Relaxed structures: InAs/In0.375Al0.625As on In0.77Ga0.23As(001)

Each layer is strained to the substrate's lattice, and an alloy is one quasirandom cell.

A superlattice of the two layers (Al15As48In33), relaxed in r2SCAN:
96
Lattice="8.4655 0 0 0 8.4655 0 0 0 35.5166" pbc="T T T"
In 0 4.285 0.782
In 4.233 4.288 0.83
In 0 8.411 0.78
In 4.233 8.409 0.786
As 2.114 8.437 2.337
As 6.351 8.437 2.337
As 2.103 4.26 2.353
As 6.362 4.26 2.353
In 2.113 2.112 3.868
In 6.353 2.112 3.868
In 2.112 6.353 3.923
In 6.354 6.353 3.923
As 0 2.115 5.431
As 4.233 2.116 5.425
As 4.233 6.349 5.462
As 0 6.352 5.47
In 0 0.01 7
In 4.233 0.009 6.996
In 0 4.224 6.999
In 4.233 4.224 6.997
As 2.116 0.003 8.547
As 6.35 0.003 8.547
As 2.117 4.231 8.552
As 6.349 4.231 8.552
In 2.114 2.114 10.099
In 6.352 2.114 10.099
In 2.114 6.353 10.102
In 6.352 6.353 10.102
As 4.233 2.106 11.638
As 0 2.115 11.652
As 0 6.353 11.665
As 4.233 6.36 11.652
In 0 0.01 13.217
In 4.233 0.009 13.213
In 0 4.226 13.208
In 4.233 4.225 13.172
As 2.135 4.214 14.735
As 6.331 4.214 14.735
As 2.118 0.02 14.771
As 6.348 0.02 14.771
In 2.138 2.133 16.337
In 6.327 2.133 16.337
In 2.138 6.335 16.268
In 6.327 6.335 16.268
As 0 6.255 17.776
As 0 2.209 17.872
As 4.233 6.353 17.857
As 4.233 2.112 17.953
Al 0 4.274 19.218
Al 4.233 4.273 19.215
Al 4.233 8.423 19.233
In 0 8.425 19.263
As 2.12 4.341 20.545
As 6.345 4.341 20.545
As 2.236 8.361 20.674
As 6.229 8.361 20.674
In 2.157 2.155 22.039
In 6.309 2.155 22.039
Al 2.151 6.311 22.051
Al 6.315 6.311 22.051
As 0 6.342 23.336
As 0 2.111 23.504
As 4.233 6.228 23.456
As 4.233 2.218 23.627
In 0 4.268 24.973
Al 4.233 4.261 24.977
In 0 8.419 24.973
In 4.233 8.42 24.977
As 2.226 4.245 26.423
As 6.239 4.245 26.423
As 2.116 8.458 26.539
As 6.35 8.458 26.539
Al 2.149 2.152 27.799
Al 6.316 2.152 27.799
Al 2.149 6.318 27.788
Al 6.316 6.318 27.788
As 0 6.23 29.029
As 0 2.234 29.082
As 4.233 2.119 29.204
As 4.233 6.347 29.153
Al 0 4.264 30.506
Al 4.233 4.264 30.52
In 0 8.437 30.477
Al 4.233 8.434 30.52
As 2.114 4.331 31.845
As 6.351 4.331 31.845
As 2.208 8.371 31.924
As 6.258 8.371 31.924
In 2.133 2.138 33.33
In 6.332 2.138 33.33
Al 2.131 6.332 33.315
Al 6.334 6.332 33.315
As 0 6.347 34.636
As 4.233 6.325 34.671
As 0 2.116 34.836
As 4.233 2.135 34.876
